Relaxed surfaces of Y5Si3N9 (Cmce)

Miller indices refer to the conventional cell with roughly a = 10.4 Å, b = 11.0 Å, c = 15.4 Å. A slab's termination, or an adsorbate's site, needn't be the most stable one. Unless it was free, the lattice is the bulk crystal's, which may come from another functional.

A (101) slab with S added as an adsorbate (72 N, 1 S, 24 Si and 40 Y atoms), relaxed in r2SCAN with the first 92 atoms held:
137
Lattice="10.9132 0 0 0 18.4452 0 0 0 24.6861" pbc="T T F"
N 9.164 5.046 6.698
N 1.75 14.268 6.698
Y 5.458 1.746 6.752
Y 5.455 10.969 6.752
Si 8.139 6.173 7.257
Si 2.774 15.395 7.257
Y 0.174 6.991 7.554
Y 10.74 16.214 7.554
N 7.091 0.828 7.815
Y 8.759 3.091 7.788
N 1.683 5.38 7.829
N 8.688 7.668 7.794
N 3.823 10.051 7.815
Y 2.154 12.314 7.788
N 9.23 14.603 7.829
N 2.225 16.891 7.794
N 3.95 0.693 7.873
N 6.614 5.827 7.86
N 6.963 9.916 7.873
N 4.299 15.049 7.86
N 4.978 3.41 7.994
N 5.936 12.632 7.994
N 10.743 3.174 8.361
Y 5.642 7.809 8.38
N 0.17 12.396 8.361
Y 5.271 17.032 8.38
Y 2.724 2.772 8.5
Y 8.189 11.994 8.5
Si 5.831 4.628 8.85
N 1.517 8.259 8.78
Si 8.179 9.004 8.781
Si 5.083 13.85 8.85
N 9.396 17.482 8.78
Si 2.734 18.226 8.781
Si 0.516 4.651 8.867
Si 10.397 13.873 8.867
Si 8.145 0.147 9.089
Si 2.768 9.369 9.089
N 1.458 0.708 9.434
N 9.455 9.93 9.434
N 10.516 5.969 9.633
Y 2.873 6.375 9.614
N 0.397 15.192 9.633
Y 8.04 15.598 9.614
Y 5.566 1.39 9.892
N 6.988 3.751 9.912
Y 5.347 10.613 9.892
N 3.925 12.973 9.912
N 8.662 1.54 9.993
N 5.059 5.749 9.961
N 2.251 10.762 9.993
N 5.854 14.971 9.961
N 1.531 4.055 10.117
N 7.041 8.418 10.086
N 3.872 8.484 10.13
N 9.382 13.278 10.117
N 3.872 17.641 10.086
N 7.041 17.707 10.13
Y 8.33 5.885 10.344
Y 2.583 15.108 10.344
Y 10.869 2.151 10.403
Y 0.044 11.373 10.403
N 3.84 2.545 10.668
Y 0 8.046 10.712
N 7.073 11.768 10.668
Y 0 17.269 10.712
Si 8.047 2.852 10.874
Si 2.866 12.075 10.874
Si 2.59 3.505 11.312
Si 8.323 12.728 11.312
N 9.297 3.812 11.518
Y 5.457 7.534 11.474
N 1.616 13.034 11.518
Y 5.457 16.756 11.474
Y 2.873 0.472 11.842
Y 5.413 4.206 11.783
Y 8.04 9.695 11.842
Y 5.5 13.429 11.783
N 6.988 2.302 12.07
N 1.584 7.096 12.056
N 9.329 7.162 12.1
N 3.925 11.525 12.07
N 9.329 16.318 12.056
N 1.584 16.384 12.1
N 10.516 0.608 12.225
N 3.206 4.818 12.193
N 0.397 9.831 12.225
N 7.707 14.04 12.193
N 1.531 2.607 12.274
Y 0.11 4.967 12.294
N 9.382 11.829 12.274
Y 10.803 14.19 12.294
Y 8.113 0.029 12.353
Y 2.793 9.267 12.37
N 7.017 5.74 12.456
N 3.887 14.96 12.459
N 5.061 0.433 12.588
N 5.877 9.659 12.6
Si 2.765 6.254 13.017
Si 8.213 15.445 13.086
Si 0.399 1.716 13.335
Si 8.215 6.565 13.338
N 4.011 7.351 13.304
Si 4.954 10.97 13.347
Si 10.521 10.97 13.318
N 6.942 16.555 13.347
Si 5.973 1.747 13.351
Si 2.705 15.801 13.352
Y 8.283 3.505 13.674
Y 2.656 12.758 13.68
Y 0.089 17.053 13.748
N 5.307 3.234 13.85
Y 10.745 7.946 13.805
N 5.621 12.458 13.845
N 10.516 2.945 14.234
N 9.391 5.581 14.237
N 0.446 12.17 14.213
N 1.241 0.512 14.269
N 7.173 1.005 14.333
N 9.6 9.835 14.253
N 3.755 10.23 14.331
N 1.538 14.851 14.288
Y 3.328 3.205 14.436
N 1.868 5.491 14.434
N 7.664 7.837 14.393
Y 7.613 12.411 14.398
N 9.272 14.782 14.371
N 3.306 17.077 14.369
Y 5.237 8.626 14.686
Y 5.655 17.836 14.653
Si 2.741 0.12 14.907
Si 8.137 9.358 14.916
Y 0.002 13.876 15.432
N 3.789 1.23 15.47
Y 10.85 4.673 15.487
N 7.062 10.44 15.484
S 1.581 6.773 15.699

A (101) slab with S added as an adsorbate (72 N, 1 S, 24 Si and 40 Y atoms), relaxed in r2SCAN with the first 92 atoms held:
137
Lattice="10.9132 0 0 0 18.4452 0 0 0 24.6861" pbc="T T F"
N 9.164 5.046 6.698
N 1.75 14.268 6.698
Y 5.458 1.746 6.752
Y 5.455 10.969 6.752
Si 8.139 6.173 7.257
Si 2.774 15.395 7.257
Y 0.174 6.991 7.554
Y 10.74 16.214 7.554
N 7.091 0.828 7.815
Y 8.759 3.091 7.788
N 1.683 5.38 7.829
N 8.688 7.668 7.794
N 3.823 10.051 7.815
Y 2.154 12.314 7.788
N 9.23 14.603 7.829
N 2.225 16.891 7.794
N 3.95 0.693 7.873
N 6.614 5.827 7.86
N 6.963 9.916 7.873
N 4.299 15.049 7.86
N 4.978 3.41 7.994
N 5.936 12.632 7.994
N 10.743 3.174 8.361
Y 5.642 7.809 8.38
N 0.17 12.396 8.361
Y 5.271 17.032 8.38
Y 2.724 2.772 8.5
Y 8.189 11.994 8.5
Si 5.831 4.628 8.85
N 1.517 8.259 8.78
Si 8.179 9.004 8.781
Si 5.083 13.85 8.85
N 9.396 17.482 8.78
Si 2.734 18.226 8.781
Si 0.516 4.651 8.867
Si 10.397 13.873 8.867
Si 8.145 0.147 9.089
Si 2.768 9.369 9.089
N 1.458 0.708 9.434
N 9.455 9.93 9.434
N 10.516 5.969 9.633
Y 2.873 6.375 9.614
N 0.397 15.192 9.633
Y 8.04 15.598 9.614
Y 5.566 1.39 9.892
N 6.988 3.751 9.912
Y 5.347 10.613 9.892
N 3.925 12.973 9.912
N 8.662 1.54 9.993
N 5.059 5.749 9.961
N 2.251 10.762 9.993
N 5.854 14.971 9.961
N 1.531 4.055 10.117
N 7.041 8.418 10.086
N 3.872 8.484 10.13
N 9.382 13.278 10.117
N 3.872 17.641 10.086
N 7.041 17.707 10.13
Y 8.33 5.885 10.344
Y 2.583 15.108 10.344
Y 10.869 2.151 10.403
Y 0.044 11.373 10.403
N 3.84 2.545 10.668
Y 0 8.046 10.712
N 7.073 11.768 10.668
Y 0 17.269 10.712
Si 8.047 2.852 10.874
Si 2.866 12.075 10.874
Si 2.59 3.505 11.312
Si 8.323 12.728 11.312
N 9.297 3.812 11.518
Y 5.457 7.534 11.474
N 1.616 13.034 11.518
Y 5.457 16.756 11.474
Y 2.873 0.472 11.842
Y 5.413 4.206 11.783
Y 8.04 9.695 11.842
Y 5.5 13.429 11.783
N 6.988 2.302 12.07
N 1.584 7.096 12.056
N 9.329 7.162 12.1
N 3.925 11.525 12.07
N 9.329 16.318 12.056
N 1.584 16.384 12.1
N 10.516 0.608 12.225
N 3.206 4.818 12.193
N 0.397 9.831 12.225
N 7.707 14.04 12.193
N 1.531 2.607 12.274
Y 0.11 4.967 12.294
N 9.382 11.829 12.274
Y 10.803 14.19 12.294
Y 8.128 0.065 12.346
Y 2.797 9.264 12.361
N 7.043 5.722 12.494
N 3.91 15.018 12.493
N 5.018 0.417 12.647
N 5.852 9.659 12.574
Si 2.699 6.243 13.071
Si 8.223 15.443 13.078
Si 0.356 1.73 13.327
N 3.98 7.339 13.336
Si 10.537 10.938 13.34
N 6.949 16.545 13.336
Si 5.962 1.75 13.36
Si 8.238 6.578 13.373
Si 4.949 10.974 13.351
Si 2.704 15.847 13.374
Y 8.26 3.603 13.679
Y 2.662 12.77 13.683
Y 0.034 17.037 13.748
Y 10.833 7.783 13.779
N 5.603 12.474 13.843
N 5.265 3.207 13.854
N 10.433 2.962 14.146
N 0.442 12.19 14.203
N 1.111 0.509 14.31
N 7.147 0.961 14.33
Y 3.207 3.433 14.317
N 1.663 5.553 14.336
N 9.435 5.642 14.3
N 9.753 9.732 14.324
N 3.762 10.227 14.34
N 1.555 14.882 14.312
N 7.639 7.887 14.358
Y 7.61 12.477 14.389
N 9.282 14.803 14.369
N 3.278 17.171 14.424
Y 5.28 8.613 14.64
Y 5.712 17.771 14.624
Si 8.221 9.371 14.896
Si 2.578 0.141 14.969
N 7.172 10.506 15.41
Y 0.01 13.884 15.436
Y 0.129 4.524 15.466
N 3.439 1.324 15.757
S 2.583 2.555 16.724

A (101) slab with S added as an adsorbate (72 N, 1 S, 24 Si and 40 Y atoms), relaxed in r2SCAN with the first 92 atoms held:
137
Lattice="10.9132 0 0 0 18.4452 0 0 0 24.6861" pbc="T T F"
N 9.164 5.046 6.698
N 1.75 14.268 6.698
Y 5.458 1.746 6.752
Y 5.455 10.969 6.752
Si 8.139 6.173 7.257
Si 2.774 15.395 7.257
Y 0.174 6.991 7.554
Y 10.74 16.214 7.554
N 7.091 0.828 7.815
Y 8.759 3.091 7.788
N 1.683 5.38 7.829
N 8.688 7.668 7.794
N 3.823 10.051 7.815
Y 2.154 12.314 7.788
N 9.23 14.603 7.829
N 2.225 16.891 7.794
N 3.95 0.693 7.873
N 6.614 5.827 7.86
N 6.963 9.916 7.873
N 4.299 15.049 7.86
N 4.978 3.41 7.994
N 5.936 12.632 7.994
N 10.743 3.174 8.361
Y 5.642 7.809 8.38
N 0.17 12.396 8.361
Y 5.271 17.032 8.38
Y 2.724 2.772 8.5
Y 8.189 11.994 8.5
Si 5.831 4.628 8.85
N 1.517 8.259 8.78
Si 8.179 9.004 8.781
Si 5.083 13.85 8.85
N 9.396 17.482 8.78
Si 2.734 18.226 8.781
Si 0.516 4.651 8.867
Si 10.397 13.873 8.867
Si 8.145 0.147 9.089
Si 2.768 9.369 9.089
N 1.458 0.708 9.434
N 9.455 9.93 9.434
N 10.516 5.969 9.633
Y 2.873 6.375 9.614
N 0.397 15.192 9.633
Y 8.04 15.598 9.614
Y 5.566 1.39 9.892
N 6.988 3.751 9.912
Y 5.347 10.613 9.892
N 3.925 12.973 9.912
N 8.662 1.54 9.993
N 5.059 5.749 9.961
N 2.251 10.762 9.993
N 5.854 14.971 9.961
N 1.531 4.055 10.117
N 7.041 8.418 10.086
N 3.872 8.484 10.13
N 9.382 13.278 10.117
N 3.872 17.641 10.086
N 7.041 17.707 10.13
Y 8.33 5.885 10.344
Y 2.583 15.108 10.344
Y 10.869 2.151 10.403
Y 0.044 11.373 10.403
N 3.84 2.545 10.668
Y 0 8.046 10.712
N 7.073 11.768 10.668
Y 0 17.269 10.712
Si 8.047 2.852 10.874
Si 2.866 12.075 10.874
Si 2.59 3.505 11.312
Si 8.323 12.728 11.312
N 9.297 3.812 11.518
Y 5.457 7.534 11.474
N 1.616 13.034 11.518
Y 5.457 16.756 11.474
Y 2.873 0.472 11.842
Y 5.413 4.206 11.783
Y 8.04 9.695 11.842
Y 5.5 13.429 11.783
N 6.988 2.302 12.07
N 1.584 7.096 12.056
N 9.329 7.162 12.1
N 3.925 11.525 12.07
N 9.329 16.318 12.056
N 1.584 16.384 12.1
N 10.516 0.608 12.225
N 3.206 4.818 12.193
N 0.397 9.831 12.225
N 7.707 14.04 12.193
N 1.531 2.607 12.274
Y 0.11 4.967 12.294
N 9.382 11.829 12.274
Y 10.803 14.19 12.294
Y 2.762 9.236 12.295
Y 8.106 0.046 12.362
N 7.04 5.727 12.472
N 3.881 14.954 12.475
N 5.064 0.431 12.576
N 5.823 9.654 12.611
Si 2.712 6.227 13.078
Si 8.211 15.452 13.087
Si 0.379 1.727 13.336
N 4.007 7.329 13.284
Si 10.518 10.943 13.331
Si 4.963 10.982 13.328
N 6.936 16.555 13.348
Si 5.963 1.757 13.351
Si 8.228 6.588 13.353
Si 2.696 15.811 13.355
Y 8.254 3.563 13.676
Y 2.637 12.792 13.66
N 5.299 3.247 13.842
Y 0.013 7.876 13.801
Y 0.081 17.061 13.75
N 5.594 12.456 13.862
N 10.471 2.957 14.209
N 3.57 10.337 14.226
N 0.423 12.178 14.201
N 1.183 0.52 14.304
N 7.149 1.002 14.338
N 9.392 5.644 14.297
N 9.659 9.739 14.253
N 1.526 14.855 14.285
Y 3.291 3.268 14.383
N 1.667 5.549 14.363
N 7.578 7.852 14.373
Y 7.62 12.462 14.386
N 9.255 14.771 14.376
N 3.275 17.104 14.362
Y 5.636 17.844 14.642
Y 5.265 8.543 14.654
Si 2.705 0.151 14.898
Si 8.158 9.35 14.884
N 3.751 1.28 15.424
Y 0.015 4.662 15.43
N 7.102 10.477 15.405
Y 10.907 13.869 15.435
S 2.841 9.469 15.553

A (101) slab with S added as an adsorbate (72 N, 1 S, 24 Si and 40 Y atoms, net moment 2 μB), relaxed in r2SCAN with the first 92 atoms held:
137
Lattice="10.9132 0 0 0 18.4452 0 0 0 24.6861" pbc="T T F"
N 9.164 5.046 6.698
N 1.75 14.268 6.698
Y 5.458 1.746 6.752
Y 5.455 10.969 6.752
Si 8.139 6.173 7.257
Si 2.774 15.395 7.257
Y 0.174 6.991 7.554
Y 10.74 16.214 7.554
N 7.091 0.828 7.815
Y 8.759 3.091 7.788
N 1.683 5.38 7.829
N 8.688 7.668 7.794
N 3.823 10.051 7.815
Y 2.154 12.314 7.788
N 9.23 14.603 7.829
N 2.225 16.891 7.794
N 3.95 0.693 7.873
N 6.614 5.827 7.86
N 6.963 9.916 7.873
N 4.299 15.049 7.86
N 4.978 3.41 7.994
N 5.936 12.632 7.994
N 10.743 3.174 8.361
Y 5.642 7.809 8.38
N 0.17 12.396 8.361
Y 5.271 17.032 8.38
Y 2.724 2.772 8.5
Y 8.189 11.994 8.5
Si 5.831 4.628 8.85
N 1.517 8.259 8.78
Si 8.179 9.004 8.781
Si 5.083 13.85 8.85
N 9.396 17.482 8.78
Si 2.734 18.226 8.781
Si 0.516 4.651 8.867
Si 10.397 13.873 8.867
Si 8.145 0.147 9.089
Si 2.768 9.369 9.089
N 1.458 0.708 9.434
N 9.455 9.93 9.434
N 10.516 5.969 9.633
Y 2.873 6.375 9.614
N 0.397 15.192 9.633
Y 8.04 15.598 9.614
Y 5.566 1.39 9.892
N 6.988 3.751 9.912
Y 5.347 10.613 9.892
N 3.925 12.973 9.912
N 8.662 1.54 9.993
N 5.059 5.749 9.961
N 2.251 10.762 9.993
N 5.854 14.971 9.961
N 1.531 4.055 10.117
N 7.041 8.418 10.086
N 3.872 8.484 10.13
N 9.382 13.278 10.117
N 3.872 17.641 10.086
N 7.041 17.707 10.13
Y 8.33 5.885 10.344
Y 2.583 15.108 10.344
Y 10.869 2.151 10.403
Y 0.044 11.373 10.403
N 3.84 2.545 10.668
Y 0 8.046 10.712
N 7.073 11.768 10.668
Y 0 17.269 10.712
Si 8.047 2.852 10.874
Si 2.866 12.075 10.874
Si 2.59 3.505 11.312
Si 8.323 12.728 11.312
N 9.297 3.812 11.518
Y 5.457 7.534 11.474
N 1.616 13.034 11.518
Y 5.457 16.756 11.474
Y 2.873 0.472 11.842
Y 5.413 4.206 11.783
Y 8.04 9.695 11.842
Y 5.5 13.429 11.783
N 6.988 2.302 12.07
N 1.584 7.096 12.056
N 9.329 7.162 12.1
N 3.925 11.525 12.07
N 9.329 16.318 12.056
N 1.584 16.384 12.1
N 10.516 0.608 12.225
N 3.206 4.818 12.193
N 0.397 9.831 12.225
N 7.707 14.04 12.193
N 1.531 2.607 12.274
Y 0.11 4.967 12.294
N 9.382 11.829 12.274
Y 10.803 14.19 12.294
Y 2.799 9.22 12.276
N 3.94 14.979 12.32
Y 8.125 18.41 12.308
N 6.976 5.782 12.436
N 5.062 0.397 12.592
N 5.819 9.618 12.557
Si 2.685 6.21 13.104
Si 8.226 15.458 13.103
Si 0.481 1.704 13.312
Si 5.946 1.696 13.289
Si 8.202 6.549 13.344
Si 5 10.973 13.298
Si 2.744 15.727 13.269
N 3.934 7.381 13.379
Si 10.538 10.947 13.366
N 6.969 16.601 13.37
Y 8.38 3.416 13.696
Y 10.874 7.804 13.747
Y 2.497 12.654 13.689
N 5.748 12.408 13.812
Y 0.165 17.169 13.779
N 5.138 3.048 13.899
N 1.629 0.639 14.074
N 1.598 14.694 14.097
N 10.569 2.888 14.277
N 9.306 5.527 14.268
N 1.49 5.731 14.345
N 9.73 9.709 14.286
N 0.361 12.178 14.303
N 9.266 14.735 14.346
N 3.369 16.926 14.291
N 7.105 1.066 14.407
N 7.641 7.841 14.378
N 3.866 10.296 14.419
Y 7.816 12.479 14.37
Y 3.217 2.47 14.721
Y 5.363 8.599 14.653
Y 5.465 17.793 14.724
Si 8.228 9.335 14.9
Si 2.556 18.109 15.233
Y 10.902 4.68 15.443
N 7.16 10.466 15.383
Y 0.097 14.17 15.496
N 3.761 0.708 15.808
S 0.937 17.07 16.378

A (101) slab (72 N, 24 Si and 40 Y atoms), relaxed in r2SCAN with the first 92 atoms held:
136
Lattice="10.9132 0 0 0 18.4452 0 0 0 24.6861" pbc="T T F"
N 9.164 5.046 6.698
N 1.75 14.268 6.698
Y 5.458 1.746 6.752
Y 5.455 10.969 6.752
Si 8.139 6.173 7.257
Si 2.774 15.395 7.257
Y 0.174 6.991 7.554
Y 10.74 16.214 7.554
N 7.091 0.828 7.815
Y 8.759 3.091 7.788
N 1.683 5.38 7.829
N 8.688 7.668 7.794
N 3.823 10.051 7.815
Y 2.154 12.314 7.788
N 9.23 14.603 7.829
N 2.225 16.891 7.794
N 3.95 0.693 7.873
N 6.614 5.827 7.86
N 6.963 9.916 7.873
N 4.299 15.049 7.86
N 4.978 3.41 7.994
N 5.936 12.632 7.994
N 10.743 3.174 8.361
Y 5.642 7.809 8.38
N 0.17 12.396 8.361
Y 5.271 17.032 8.38
Y 2.724 2.772 8.5
Y 8.189 11.994 8.5
Si 5.831 4.628 8.85
N 1.517 8.259 8.78
Si 8.179 9.004 8.781
Si 5.083 13.85 8.85
N 9.396 17.482 8.78
Si 2.734 18.226 8.781
Si 0.516 4.651 8.867
Si 10.397 13.873 8.867
Si 8.145 0.147 9.089
Si 2.768 9.369 9.089
N 1.458 0.708 9.434
N 9.455 9.93 9.434
N 10.516 5.969 9.633
Y 2.873 6.375 9.614
N 0.397 15.192 9.633
Y 8.04 15.598 9.614
Y 5.566 1.39 9.892
N 6.988 3.751 9.912
Y 5.347 10.613 9.892
N 3.925 12.973 9.912
N 8.662 1.54 9.993
N 5.059 5.749 9.961
N 2.251 10.762 9.993
N 5.854 14.971 9.961
N 1.531 4.055 10.117
N 7.041 8.418 10.086
N 3.872 8.484 10.13
N 9.382 13.278 10.117
N 3.872 17.641 10.086
N 7.041 17.707 10.13
Y 8.33 5.885 10.344
Y 2.583 15.108 10.344
Y 10.869 2.151 10.403
Y 0.044 11.373 10.403
N 3.84 2.545 10.668
Y 0 8.046 10.712
N 7.073 11.768 10.668
Y 0 17.269 10.712
Si 8.047 2.852 10.874
Si 2.866 12.075 10.874
Si 2.59 3.505 11.312
Si 8.323 12.728 11.312
N 9.297 3.812 11.518
Y 5.457 7.534 11.474
N 1.616 13.034 11.518
Y 5.457 16.756 11.474
Y 2.873 0.472 11.842
Y 5.413 4.206 11.783
Y 8.04 9.695 11.842
Y 5.5 13.429 11.783
N 6.988 2.302 12.07
N 1.584 7.096 12.056
N 9.329 7.162 12.1
N 3.925 11.525 12.07
N 9.329 16.318 12.056
N 1.584 16.384 12.1
N 10.516 0.608 12.225
N 3.206 4.818 12.193
N 0.397 9.831 12.225
N 7.707 14.04 12.193
N 1.531 2.607 12.274
Y 0.11 4.967 12.294
N 9.382 11.829 12.274
Y 10.803 14.19 12.294
Y 8.108 0.041 12.358
Y 2.805 9.263 12.358
N 7.025 5.744 12.468
N 3.889 14.97 12.466
N 5.061 0.433 12.582
N 5.851 9.657 12.582
Si 2.701 6.229 13.084
Si 8.212 15.452 13.084
Si 0.382 1.724 13.334
N 3.974 7.335 13.348
Si 10.531 10.945 13.335
N 6.939 16.558 13.349
Si 5.965 1.756 13.352
Si 8.212 6.588 13.354
Si 4.948 10.979 13.352
Si 2.701 15.809 13.355
Y 8.256 3.545 13.678
Y 10.831 7.833 13.749
Y 2.654 12.764 13.679
Y 0.085 17.06 13.748
N 5.303 3.246 13.846
N 5.61 12.47 13.845
N 10.472 2.951 14.212
N 0.44 12.172 14.213
N 1.194 0.522 14.298
N 7.154 1.007 14.338
N 9.377 5.633 14.291
N 9.725 9.74 14.301
N 3.758 10.23 14.339
N 1.537 14.852 14.29
Y 3.297 3.258 14.387
N 1.651 5.559 14.374
N 7.631 7.882 14.364
Y 7.617 12.485 14.384
N 9.26 14.78 14.374
N 3.279 17.104 14.366
Y 5.274 8.619 14.639
Y 5.641 17.841 14.64
Si 2.71 0.149 14.904
Si 8.204 9.372 14.9
N 3.749 1.28 15.442
Y 0.002 4.654 15.431
N 7.166 10.505 15.435
Y 10.911 13.877 15.431

A (101) slab (72 N, 24 Si and 40 Y atoms), relaxed in HSE06+D4 with the first 92 atoms held:
136
Lattice="10.9132 0 0 0 18.4452 0 0 0 24.6861" pbc="T T F"
N 9.164 5.046 6.698
N 1.75 14.268 6.698
Y 5.458 1.746 6.752
Y 5.455 10.969 6.752
Si 8.139 6.173 7.257
Si 2.774 15.395 7.257
Y 0.174 6.991 7.554
Y 10.74 16.214 7.554
N 7.091 0.828 7.815
Y 8.759 3.091 7.788
N 1.683 5.38 7.829
N 8.688 7.668 7.794
N 3.823 10.051 7.815
Y 2.154 12.314 7.788
N 9.23 14.603 7.829
N 2.225 16.891 7.794
N 3.95 0.693 7.873
N 6.614 5.827 7.86
N 6.963 9.916 7.873
N 4.299 15.049 7.86
N 4.978 3.41 7.994
N 5.936 12.632 7.994
N 10.743 3.174 8.361
Y 5.642 7.809 8.38
N 0.17 12.396 8.361
Y 5.271 17.032 8.38
Y 2.724 2.772 8.5
Y 8.189 11.994 8.5
Si 5.831 4.628 8.85
N 1.517 8.259 8.78
Si 8.179 9.004 8.781
Si 5.083 13.85 8.85
N 9.396 17.482 8.78
Si 2.734 18.226 8.781
Si 0.516 4.651 8.867
Si 10.397 13.873 8.867
Si 8.145 0.147 9.089
Si 2.768 9.369 9.089
N 1.458 0.708 9.434
N 9.455 9.93 9.434
N 10.516 5.969 9.633
Y 2.873 6.375 9.614
N 0.397 15.192 9.633
Y 8.04 15.598 9.614
Y 5.566 1.39 9.892
N 6.988 3.751 9.912
Y 5.347 10.613 9.892
N 3.925 12.973 9.912
N 8.662 1.54 9.993
N 5.059 5.749 9.961
N 2.251 10.762 9.993
N 5.854 14.971 9.961
N 1.531 4.055 10.117
N 7.041 8.418 10.086
N 3.872 8.484 10.13
N 9.382 13.278 10.117
N 3.872 17.641 10.086
N 7.041 17.707 10.13
Y 8.33 5.885 10.344
Y 2.583 15.108 10.344
Y 10.869 2.151 10.403
Y 0.044 11.373 10.403
N 3.84 2.545 10.668
Y 0 8.046 10.712
N 7.073 11.768 10.668
Y 0 17.269 10.712
Si 8.047 2.852 10.874
Si 2.866 12.075 10.874
Si 2.59 3.505 11.312
Si 8.323 12.728 11.312
N 9.297 3.812 11.518
Y 5.457 7.534 11.474
N 1.616 13.034 11.518
Y 5.457 16.756 11.474
Y 2.873 0.472 11.842
Y 5.413 4.206 11.783
Y 8.04 9.695 11.842
Y 5.5 13.429 11.783
N 6.988 2.302 12.07
N 1.584 7.096 12.056
N 9.329 7.162 12.1
N 3.925 11.525 12.07
N 9.329 16.318 12.056
N 1.584 16.384 12.1
N 10.516 0.608 12.225
N 3.206 4.818 12.193
N 0.397 9.831 12.225
N 7.707 14.04 12.193
N 1.531 2.607 12.274
Y 0.11 4.967 12.294
N 9.382 11.829 12.274
Y 10.803 14.19 12.294
Y 8.099 0.042 12.344
Y 2.814 9.265 12.344
N 7.028 5.744 12.444
N 3.886 14.966 12.444
N 5.066 0.427 12.547
N 5.847 9.65 12.547
Si 2.699 6.231 13.07
Si 8.214 15.453 13.07
Si 0.382 1.721 13.324
Si 5.953 1.753 13.333
Si 8.212 6.581 13.334
N 3.975 7.335 13.323
Si 10.531 10.944 13.324
Si 4.96 10.976 13.333
Si 2.701 15.804 13.334
N 6.939 16.557 13.323
Y 8.266 3.541 13.648
Y 2.647 12.763 13.648
Y 10.832 7.835 13.723
Y 0.081 17.058 13.723
N 5.293 3.246 13.815
N 5.62 12.468 13.815
N 10.472 2.953 14.192
N 0.441 12.176 14.192
N 1.18 0.506 14.286
N 7.139 0.993 14.315
Y 3.292 3.267 14.34
N 9.372 5.62 14.268
N 7.628 7.881 14.333
N 9.733 9.729 14.286
N 3.774 10.216 14.315
Y 7.621 12.49 14.34
N 1.541 14.843 14.268
N 3.285 17.104 14.333
N 1.639 5.556 14.35
N 9.274 14.779 14.35
Y 5.275 8.617 14.593
Y 5.638 17.84 14.593
Si 2.712 0.148 14.85
Si 8.202 9.371 14.85
N 3.743 1.293 15.355
Y 10.909 4.653 15.395
N 7.17 10.516 15.355
Y 0.004 13.876 15.395

A (101) slab with O added as an adsorbate (72 N, 1 O, 24 Si and 40 Y atoms), relaxed in HSE06+D4 with the first 92 atoms held:
137
Lattice="10.9132 0 0 0 18.4452 0 0 0 24.6861" pbc="T T F"
N 9.164 5.046 6.698
N 1.75 14.268 6.698
Y 5.458 1.746 6.752
Y 5.455 10.969 6.752
Si 8.139 6.173 7.257
Si 2.774 15.395 7.257
Y 0.174 6.991 7.554
Y 10.74 16.214 7.554
N 7.091 0.828 7.815
Y 8.759 3.091 7.788
N 1.683 5.38 7.829
N 8.688 7.668 7.794
N 3.823 10.051 7.815
Y 2.154 12.314 7.788
N 9.23 14.603 7.829
N 2.225 16.891 7.794
N 3.95 0.693 7.873
N 6.614 5.827 7.86
N 6.963 9.916 7.873
N 4.299 15.049 7.86
N 4.978 3.41 7.994
N 5.936 12.632 7.994
N 10.743 3.174 8.361
Y 5.642 7.809 8.38
N 0.17 12.396 8.361
Y 5.271 17.032 8.38
Y 2.724 2.772 8.5
Y 8.189 11.994 8.5
Si 5.831 4.628 8.85
N 1.517 8.259 8.78
Si 8.179 9.004 8.781
Si 5.083 13.85 8.85
N 9.396 17.482 8.78
Si 2.734 18.226 8.781
Si 0.516 4.651 8.867
Si 10.397 13.873 8.867
Si 8.145 0.147 9.089
Si 2.768 9.369 9.089
N 1.458 0.708 9.434
N 9.455 9.93 9.434
N 10.516 5.969 9.633
Y 2.873 6.375 9.614
N 0.397 15.192 9.633
Y 8.04 15.598 9.614
Y 5.566 1.39 9.892
N 6.988 3.751 9.912
Y 5.347 10.613 9.892
N 3.925 12.973 9.912
N 8.662 1.54 9.993
N 5.059 5.749 9.961
N 2.251 10.762 9.993
N 5.854 14.971 9.961
N 1.531 4.055 10.117
N 7.041 8.418 10.086
N 3.872 8.484 10.13
N 9.382 13.278 10.117
N 3.872 17.641 10.086
N 7.041 17.707 10.13
Y 8.33 5.885 10.344
Y 2.583 15.108 10.344
Y 10.869 2.151 10.403
Y 0.044 11.373 10.403
N 3.84 2.545 10.668
Y 0 8.046 10.712
N 7.073 11.768 10.668
Y 0 17.269 10.712
Si 8.047 2.852 10.874
Si 2.866 12.075 10.874
Si 2.59 3.505 11.312
Si 8.323 12.728 11.312
N 9.297 3.812 11.518
Y 5.457 7.534 11.474
N 1.616 13.034 11.518
Y 5.457 16.756 11.474
Y 2.873 0.472 11.842
Y 5.413 4.206 11.783
Y 8.04 9.695 11.842
Y 5.5 13.429 11.783
N 6.988 2.302 12.07
N 1.584 7.096 12.056
N 9.329 7.162 12.1
N 3.925 11.525 12.07
N 9.329 16.318 12.056
N 1.584 16.384 12.1
N 10.516 0.608 12.225
N 3.206 4.818 12.193
N 0.397 9.831 12.225
N 7.707 14.04 12.193
N 1.531 2.607 12.274
Y 0.11 4.967 12.294
N 9.382 11.829 12.274
Y 10.803 14.19 12.294
Y 8.115 0.036 12.344
Y 2.812 9.28 12.342
N 7.027 5.743 12.438
N 3.877 14.947 12.424
N 5.854 9.656 12.549
N 5.037 0.443 12.585
Si 2.748 6.263 12.999
Si 8.212 15.452 13.07
Si 0.404 1.727 13.314
Si 5.987 1.74 13.345
Si 8.214 6.574 13.333
N 4.004 7.349 13.296
Si 10.531 10.948 13.322
Si 4.963 10.977 13.332
Si 2.702 15.777 13.326
N 6.931 16.549 13.311
Y 8.244 3.561 13.648
Y 2.643 12.756 13.648
Y 10.805 7.849 13.74
Y 0.113 17.083 13.713
N 5.62 12.47 13.817
N 5.374 3.24 13.862
N 1.298 0.535 14.232
N 10.48 2.945 14.189
N 0.441 12.173 14.195
N 7.178 0.956 14.299
N 9.367 5.614 14.26
N 1.58 5.757 14.3
N 7.639 7.885 14.326
N 9.728 9.744 14.291
N 3.776 10.213 14.311
Y 7.621 12.495 14.337
N 1.53 14.828 14.253
N 3.305 17.032 14.348
N 9.262 14.766 14.353
Y 3.39 3.081 14.475
Y 5.289 8.625 14.597
Y 5.656 17.831 14.626
Si 2.774 0.075 14.882
Si 8.199 9.375 14.852
O 2.169 4.835 15.324
Y 10.909 4.605 15.423
N 7.157 10.508 15.358
Y 10.912 13.874 15.394
N 3.854 1.121 15.493
